Relaxed crystal structures

NbAuSn2 (R-3m), relaxed in r2SCAN:
{"group": "R-3m", "cell": {"a": 3.225, "c": 27.543}, "sites": [["Nb", "3a", 0, 0, 0], ["Au", "3b", 0, 0, 0.5], ["Sn", "6c", 0, 0, 0.2483]]}

NbAuSn2 (I4/mmm), relaxed in r2SCAN:
{"group": "I4/mmm", "cell": {"a": 4.246, "c": 8.926}, "sites": [["Nb", "2a", 0, 0, 0], ["Au", "2b", 0, 0, 0.5], ["Sn", "4d", 0, 0.5, 0.25]]}

NbAuSn2 (P6/mmm), relaxed in r2SCAN:
{"group": "P6/mmm", "cell": {"a": 5.863, "c": 9.395}, "sites": [["Nb", "3f", 0.5, 0, 0], ["Au", "3g", 0.5, 0, 0.5], ["Sn", "1a", 0, 0, 0], ["Sn", "1b", 0, 0, 0.5], ["Sn", "4h", "1/3", "2/3", 0.2505]]}

NbAuSn2 (Pmma), relaxed in r2SCAN:
{"group": "Pmma", "cell": {"a": 5.805, "b": 4.036, "c": 7.785}, "sites": [["Nb", "2a", 0, 0, 0], ["Au", "2d", 0, 0.5, 0.5], ["Sn", "2f", 0.25, 0.5, 0.1815], ["Sn", "2e", 0.25, 0, 0.6769]]}

NbAuSn2 (Imma), relaxed in r2SCAN:
{"group": "Imma", "cell": {"a": 9.186, "b": 5.632, "c": 27.033}, "sites": [["Nb", "4b", 0, 0, 0.5], ["Nb", "4e", 0, 0.25, 0.0972], ["Nb", "8i", 0.2364, 0.75, 0.0489], ["Au", "16j", 0.2584, -0.0002, 0.1584], ["Sn", "4a", 0, 0, 0], ["Sn", "8i", 0.2971, 0.25, 0.0623], ["Sn", "4e", 0, 0.75, 0.1236], ["Sn", "4e", 0.5, 0.75, 0.1031], ["Sn", "4e", 0, 0.25, 0.2004], ["Sn", "4e", 0.5, 0.25, 0.1957], ["Sn", "4d", 0.25, 0.25, 0.75]]}

NbAuSn2 (P-1), relaxed in r2SCAN:
{"group": "P-1", "cell": {"a": 5.679, "b": 5.684, "c": 55.705, "alpha": 89.58, "beta": 92.77, "gamma": 119.92}, "sites": [["Nb", "2i", 0.2505, 0.5002, 0.0008], ["Nb", "2i", 0.7999, 0.0187, 0.0857], ["Nb", "2i", 0.8009, 0.5191, 0.0873], ["Nb", "2i", 0.8512, 0.038, 0.1738], ["Nb", "2i", 0.3503, 0.0376, 0.1722], ["Nb", "2i", 0.4018, 0.0561, 0.2608], ["Nb", "2i", 0.4008, 0.5557, 0.2591], ["Nb", "2i", 0.9467, 0.5713, 0.3454], ["Nb", "2i", 0.4535, 0.5754, 0.3472], ["Sn", "2i", 0.2584, 0.0031, 0.0146], ["Sn", "2i", 0.2919, 0.0157, 0.072], ["Sn", "2i", 0.607, 0.6783, 0.0432], ["Sn", "2i", 0.9435, 0.3408, 0.0432], ["Sn", "2i", 0.3089, 0.522, 0.1011], ["Sn", "2i", 0.3422, 0.5346, 0.1585], ["Sn", "2i", 0.6584, 0.198, 0.1299], ["Sn", "2i", 0.9928, 0.8589, 0.1299], ["Sn", "2i", 0.8598, 0.5412, 0.1885], ["Sn", "2i", 0.8919, 0.5526, 0.2439], ["Sn", "2i", 0.2107, 0.2175, 0.2162], ["Sn", "2i", 0.5415, 0.8769, 0.2162], ["Sn", "2i", 0.908, 0.0586, 0.2715], ["Sn", "2i", 0.9463, 0.0728, 0.3367], ["Sn", "2i", 0.2598, 0.7338, 0.3033], ["Sn", "2i", 0.5998, 0.4003, 0.303], ["Sn", "2i", 0.4514, 0.0682, 0.3626], ["Sn", "2i", 0.8007, 0.7208, 0.3909], ["Au", "2i", 1.1053, 0.3891, 0.3869], ["Au", "2i", 0.3099, 0.0836, 0.4111], ["Au", "2i", 0.7852, 0.0647, 0.4251], ["Au", "2i", 0.7451, 0.5387, 0.4357], ["Au", "2i", 0.2715, 0.5972, 0.4342], ["Au", "2i", 0.3807, 0.2908, 0.4728], ["Au", "2i", 0.8842, 0.2879, 0.4735], ["Au", "2i", 0.3906, 0.799, 0.4808], ["Au", "2i", 0.8895, 0.7949, 0.4812]]}

NbAuSn2 (P-3), relaxed in r2SCAN:
{"group": "P-3", "cell": {"a": 7.767, "c": 30.668}, "sites": [["Nb", "6g", 0.404, 0.3335, 0.0239], ["Nb", "6g", 0.2617, -0.0046, 0.0717], ["Nb", "6g", 0.074, 0.6586, 0.1215], ["Sn", "1a", 0, 0, 0], ["Sn", "2d", "1/3", "2/3", 0.0477], ["Sn", "2d", "2/3", "1/3", 0.091], ["Sn", "2c", 0, 0, 0.1334], ["Sn", "2d", "1/3", "2/3", 0.1935], ["Sn", "6g", 0.9268, 0.3011, 0.1693], ["Au", "6g", 0.678, 0.0136, 0.2234], ["Sn", "2c", 0, 0, 0.2688], ["Sn", "2d", "2/3", "1/3", 0.274], ["Sn", "2d", "1/3", "2/3", 0.2866], ["Au", "6g", 0.6707, 0.0043, 0.3176], ["Sn", "6g", 0.331, 0.0026, 0.3527], ["Sn", "6g", 0.6636, -0.0017, 0.418], ["Au", "6g", 0.332, 0.0008, 0.4501], ["Sn", "1b", 0, 0, 0.5], ["Sn", "2d", "1/3", "2/3", 0.4999]]}

NbAuSn2 (P1), relaxed in r2SCAN:
{"group": "P1", "cell": {"a": 7.759, "b": 7.782, "c": 30.854, "alpha": 92.43, "beta": 83.86, "gamma": 120.27}, "sites": [["Nb", "1a", 0.396, 0.3335, 0.0239], ["Nb", "1a", 0.6609, 0.0696, 0.0233], ["Nb", "1a", 0.9232, 0.5972, 0.0236], ["Nb", "1a", 0.2311, 0.9909, 0.0721], ["Nb", "1a", 0.9787, 0.2646, 0.0711], ["Nb", "1a", 0.7078, 0.7374, 0.0728], ["Nb", "1a", 0.0222, 0.6514, 0.1218], ["Nb", "1a", 0.2952, 0.4119, 0.1202], ["Nb", "1a", 0.5315, 0.9168, 0.1212], ["Nb", "1a", 0.6123, 0.6692, 0.9758], ["Nb", "1a", 0.3486, 0.9318, 0.9758], ["Nb", "1a", 0.0864, 0.4067, 0.976], ["Nb", "1a", 0.7759, 0.0121, 0.9286], ["Nb", "1a", 0.0311, 0.7395, 0.9281], ["Nb", "1a", 0.3023, 0.2676, 0.9273], ["Nb", "1a", 0.9878, 0.3519, 0.8784], ["Nb", "1a", 0.7169, 0.5908, 0.8784], ["Nb", "1a", 0.4763, 0.0837, 0.8779], ["Sn", "1a", 0.0054, 0.0014, -0.0001], ["Sn", "1a", 0.3168, 0.6665, 0.0474], ["Sn", "1a", 0.6294, 0.3254, 0.0894], ["Sn", "1a", 0.9474, 0.0058, 0.1349], ["Sn", "1a", 0.2488, 0.6414, 0.1947], ["Sn", "1a", 0.692, 0.3374, 0.9521], ["Sn", "1a", 0.3799, 0.6734, 0.9091], ["Sn", "1a", 0.0599, 0.0056, 0.8661], ["Sn", "1a", 0.764, 0.3502, 0.8062], ["Sn", "1a", 0.8293, 0.2922, 0.1697], ["Sn", "1a", 0.6408, 0.6132, 0.1688], ["Sn", "1a", 0.3002, 0.0552, 0.1711], ["Sn", "1a", 0.1694, 0.7195, 0.8311], ["Sn", "1a", 0.383, 0.378, 0.8285], ["Sn", "1a", 0.7018, 0.9347, 0.8313], ["Sn", "1a", 0.9696, 0.0703, 0.2743], ["Sn", "1a", 0.6306, 0.429, 0.2771], ["Sn", "1a", 0.2885, 0.7395, 0.2863], ["Sn", "1a", 0.0842, 0.0438, 0.7315], ["Sn", "1a", 0.4332, 0.7327, 0.7261], ["Sn", "1a", 0.7502, 0.393, 0.715], ["Sn", "1a", 0.2896, 0.0837, 0.3528], ["Sn", "1a", 0.9084, 0.3892, 0.3527], ["Sn", "1a", 0.602, 0.7686, 0.3544], ["Sn", "1a", 0.7975, 0.0683, 0.6469], ["Sn", "1a", 0.1249, 0.7269, 0.6471], ["Sn", "1a", 0.4419, 0.3914, 0.647], ["Sn", "1a", 0.5565, 0.0752, 0.42], ["Sn", "1a", 0.8998, 0.7387, 0.4176], ["Sn", "1a", 0.2301, 0.4122, 0.4176], ["Sn", "1a", 0.1949, 0.0718, 0.5012], ["Sn", "1a", 0.8544, 0.3993, 0.5015], ["Sn", "1a", 0.5263, 0.7404, 0.5009], ["Sn", "1a", 0.4943, 0.0701, 0.5829], ["Sn", "1a", 0.8227, 0.7338, 0.5826], ["Sn", "1a", 0.1522, 0.3995, 0.5831], ["Au", "1a", 0.6546, -0.0552, 0.2158], ["Au", "1a", 0.9509, 0.7447, 0.2223], ["Au", "1a", 0.311, 0.342, 0.224], ["Au", "1a", 0.3927, 1.0422, 0.7761], ["Au", "1a", 0.1325, 0.3879, 0.7768], ["Au", "1a", 0.7381, 0.6919, 0.7723], ["Au", "1a", 0.6285, 0.0917, 0.3023], ["Au", "1a", 0.9439, 0.7513, 0.3209], ["Au", "1a", 0.2831, 0.413, 0.3209], ["Au", "1a", 0.434, 0.0575, 0.68], ["Au", "1a", 0.1076, 0.3978, 0.6853], ["Au", "1a", 0.7725, 0.731, 0.6775], ["Au", "1a", 0.8844, 0.0731, 0.4551], ["Au", "1a", 0.2059, 0.7334, 0.4583], ["Au", "1a", 0.5451, 0.4118, 0.4574], ["Au", "1a", 0.8379, 0.0665, 0.5499], ["Au", "1a", 0.1723, 0.7379, 0.5524], ["Au", "1a", 0.5027, 0.4025, 0.5523]]}

NbAuSn2 (P1), relaxed in r2SCAN:
{"group": "P1", "cell": {"a": 5.37, "b": 5.173, "c": 66.66, "alpha": 89.23, "beta": 90.68, "gamma": 89.03}, "sites": [["Nb", "1a", 0.25, 0.5, 0], ["Nb", "1a", 0.7418, 0.5064, 0.0001], ["Nb", "1a", 0.4993, -0.007, 0.0185], ["Nb", "1a", 0.0052, 0.2401, 0.0405], ["Nb", "1a", -0.0036, 0.7389, 0.0389], ["Nb", "1a", 0.5045, -0.0166, 0.0598], ["Nb", "1a", 0.2627, 0.4702, 0.0797], ["Nb", "1a", 0.7527, 0.4789, 0.0797], ["Nb", "1a", 0.5111, -0.0273, 0.099], ["Nb", "1a", 0.0212, 0.2223, 0.1198], ["Nb", "1a", 0.0055, 0.7147, 0.1197], ["Nb", "1a", 0.5158, -0.0348, 0.1403], ["Nb", "1a", 0.2743, 0.4568, 0.1594], ["Nb", "1a", 0.7644, 0.4651, 0.1595], ["Nb", "1a", 0.5227, -0.0411, 0.1798], ["Nb", "1a", 0.0297, 0.2053, 0.1996], ["Nb", "1a", 0.0169, 0.7071, 0.2], ["Nb", "1a", 0.5304, -0.0482, 0.2204], ["Nb", "1a", 0.2813, 0.4462, 0.2393], ["Nb", "1a", 0.784, 0.453, 0.2389], ["Sn", "1a", -0.0015, 0.0128, 0.0011], ["Sn", "1a", 0.5011, 0.4872, 0.0397], ["Sn", "1a", 0.0076, -0.026, 0.0797], ["Sn", "1a", 0.5133, 0.4685, 0.1196], ["Sn", "1a", 0.019, -0.039, 0.1597], ["Sn", "1a", 0.5228, 0.4551, 0.1995], ["Sn", "1a", 0.0367, -0.0476, 0.2386], ["Sn", "1a", 0.5587, -0.0697, 0.2632], ["Sn", "1a", 1.0135, 0.4896, 0.2803], ["Sn", "1a", 0.3585, 0.7827, 0.3114], ["Sn", "1a", -0.0193, 0.1284, 0.3396], ["Sn", "1a", 0.4967, 0.0299, 0.3628], ["Sn", "1a", 0.8627, 0.6246, 0.3783], ["Sn", "1a", 0.2313, 0.869, 0.4054], ["Sn", "1a", -0.1186, 0.2794, 0.4201], ["Sn", "1a", 0.5219, 0.0082, 0.4469], ["Sn", "1a", 0.9017, 0.6089, 0.4611], ["Sn", "1a", 0.2582, 0.8796, 0.4881], ["Sn", "1a", -0.1314, 0.2329, 0.5049], ["Sn", "1a", 0.6016, -0.1292, 0.5326], ["Sn", "1a", 0.9632, 0.5113, 0.5539], ["Sn", "1a", 0.2756, 0.8883, 0.5766], ["Sn", "1a", -0.0222, 0.203, 0.6048], ["Sn", "1a", 0.6188, -0.148, 0.6215], ["Sn", "1a", 0.9252, 0.5326, 0.6499], ["Sn", "1a", 0.3084, 0.8316, 0.6721], ["Sn", "1a", -0.0346, 0.1937, 0.6934], ["Sn", "1a", 0.5435, 0.0013, 0.7177], ["Sn", "1a", 0.9127, 0.5957, 0.7341], ["Sn", "1a", 0.3062, 0.8164, 0.7608], ["Sn", "1a", -0.0534, 0.2179, 0.7757], ["Sn", "1a", 0.575, -0.0295, 0.8026], ["Sn", "1a", 0.9475, 0.5744, 0.8175], ["Sn", "1a", 0.3241, 0.8096, 0.8448], ["Sn", "1a", -0.0474, 0.1931, 0.8595], ["Sn", "1a", 0.5966, -0.0609, 0.8865], ["Sn", "1a", 0.9378, 0.5144, 0.9011], ["Sn", "1a", 0.2935, 0.7816, 0.9275], ["Sn", "1a", -0.0665, 0.2347, 0.9451], ["Sn", "1a", 0.5053, -0.0354, 0.9755], ["Au", "1a", 0.5117, 0.4154, 0.2795], ["Au", "1a", -0.114, 0.9817, 0.2989], ["Au", "1a", 0.516, 0.2812, 0.3219], ["Au", "1a", 0.2192, 0.5822, 0.3496], ["Au", "1a", 0.4604, 0.3567, 0.3949], ["Au", "1a", 0.3131, 0.511, 0.4365], ["Au", "1a", 0.4902, 0.3666, 0.4785], ["Au", "1a", 0.2577, 0.5254, 0.5187], ["Au", "1a", 0.4694, 0.287, 0.5547], ["Au", "1a", 0.6405, 0.5485, 0.5891], ["Au", "1a", 0.2761, 0.1805, 0.6374], ["Au", "1a", 0.5458, 0.331, 0.6719], ["Au", "1a", 0.3155, 0.5208, 0.7092], ["Au", "1a", 0.5278, 0.3123, 0.7514], ["Au", "1a", 0.3549, 0.4727, 0.7934], ["Au", "1a", 0.549, 0.3098, 0.8349], ["Au", "1a", 0.3534, 0.4566, 0.8766], ["Au", "1a", 0.5062, 0.2711, 0.9179], ["Au", "1a", 0.9858, 0.7212, 0.964], ["Au", "1a", 0.4693, 0.4521, 0.9592]]}

NbAuSn2 (P21/m), relaxed in r2SCAN:
{"group": "P2_1/m", "cell": {"a": 9.206, "b": 5.677, "c": 30.247, "beta": 89.36}, "sites": [["Nb", "2a", 0, 0, 0], ["Nb", "2b", 0.5, 0, 0], ["Nb", "4f", 0.2443, 0.0013, 0.1382], ["Nb", "2e", 0.7472, 0.75, 0.0493], ["Nb", "2e", 0.9796, 0.25, 0.0967], ["Nb", "2e", 0.5144, 0.25, 0.0964], ["Nb", "2e", 0.9854, 0.75, 0.1732], ["Nb", "2e", 0.4932, 0.75, 0.1744], ["Sn", "4f", 0.7431, 0.0002, 0.1392], ["Sn", "2e", 0.0558, 0.75, 0.0793], ["Sn", "2e", 0.4382, 0.75, 0.0795], ["Sn", "2e", 0.7491, 0.25, 0.0287], ["Sn", "2e", 0.2485, 0.25, 0.0465], ["Sn", "2e", 0.0584, 0.25, 0.1996], ["Sn", "2e", 0.4527, 0.25, 0.195], ["Sn", "2e", 0.8037, 0.75, 0.2542], ["Sn", "2e", 0.2482, 0.75, 0.2298], ["Sn", "2e", 0.8071, 0.25, 0.3214], ["Sn", "2e", 0.3161, 0.25, 0.3194], ["Sn", "2e", 0.0273, 0.75, 0.3713], ["Sn", "2e", 0.5265, 0.75, 0.3587], ["Sn", "2e", 0.0333, 0.25, 0.4453], ["Sn", "2e", 0.5297, 0.25, 0.4443], ["Sn", "2e", 0.2049, 0.75, 0.4798], ["Sn", "2e", 0.7007, 0.75, 0.4813], ["Au", "2e", 0.7779, 0.25, 0.2265], ["Au", "4f", 0.0678, 0.0008, 0.2893], ["Au", "4f", 0.5394, -0.0032, 0.2738], ["Au", "4f", 0.2865, 0.0012, 0.4003], ["Au", "4f", 0.769, -0.0006, 0.4016]]}

Nb6Sn5 (P63/mmc), relaxed in r2SCAN:
{"group": "P6_3/mmc", "cell": {"a": 9.421, "c": 5.693}, "sites": [["Nb", "6g", 0.5, 0, 0], ["Nb", "6h", 0.1558, 0.3116, 0.25], ["Sn", "2a", 0, 0, 0], ["Sn", "2c", "1/3", "2/3", 0.25], ["Sn", "6h", 0.7962, 0.5924, 0.25]]}

NbAuSn2 (Amm2), relaxed in r2SCAN:
{"group": "Amm2", "cell": {"a": 3.002, "b": 16.999, "c": 9.993}, "sites": [["Nb", "2a", 0, 0, 0], ["Nb", "4d", 0, 0.2067, 0.3589], ["Au", "2b", 0.5, 0, 0.745], ["Au", "4e", 0.5, 0.2414, 0.6171], ["Sn", "4e", 0.5, 0.0901, 0.5152], ["Sn", "4e", 0.5, 0.099, 0.1874], ["Sn", "4e", 0.5, 0.1443, 0.8763]]}

NbAuSn2 (P3121), relaxed in r2SCAN:
{"group": "P3_121", "cell": {"a": 9.976, "c": 8.794}, "sites": [["Nb", "3b", 0.4192, 0, "5/6"], ["Nb", "6c", 0.4274, 0.0006, 0.1679], ["Au", "3a", 0.167, 0, "1/3"], ["Au", "6c", 0.2844, 0.4772, 0.3328], ["Sn", "6c", 0.0232, 0.1759, 0.3451], ["Sn", "6c", 0.4494, 0.2812, 0.3444], ["Sn", "6c", 0.718, 0.1985, 0.3249]]}

NbAuSn2 (P31), relaxed in r2SCAN:
{"group": "P3_1", "cell": {"a": 9.972, "c": 8.799}, "sites": [["Nb", "3a", 0.4266, -0.0048, 0.1658], ["Nb", "3a", -0.0042, 0.4223, 0.1648], ["Nb", "3a", 0.5788, 0.5772, 0.1667], ["Au", "3a", 0.8331, 0.8382, -0.0017], ["Au", "3a", 0.4677, 0.2842, -0.0015], ["Au", "3a", 0.1914, 0.7123, -0.0015], ["Sn", "3a", 0.1648, -0.0131, 0.0087], ["Sn", "3a", -0.0119, 0.153, -0.0148], ["Sn", "3a", 0.7082, 0.2011, 0.0087], ["Sn", "3a", 0.8294, 0.5581, -0.0153], ["Sn", "3a", 0.281, 0.4643, 0.0116], ["Sn", "3a", 0.5382, 0.8181, -0.0124]]}
